Relaxed surfaces of S5Cu4Zn (P3m1)

Miller indices refer to the conventional cell with roughly a = 3.8 Å, c = 14.3 Å. A slab's termination, or an adsorbate's site, needn't be the most stable one. Unless it was free, the lattice is the bulk crystal's, which may come from another functional.

A (0001) slab (4 Cu, 5 S and 1 Zn atoms), relaxed in r2SCAN with the first 2 atoms held:
10
Lattice="3.7288 0 0 -1.8644 3.2293 0 0 0 26.6352" pbc="T T F"
S 0 0 12.769
Cu 0 2.153 13.52
S 0 2.153 7.573
Cu 1.864 1.076 7.656
Cu 0 2.153 9.854
S 0 0 10.671
S 0 2.153 15.777
Zn 1.864 1.076 16.629
S 1.864 1.076 19
Cu 0 2.153 19.192
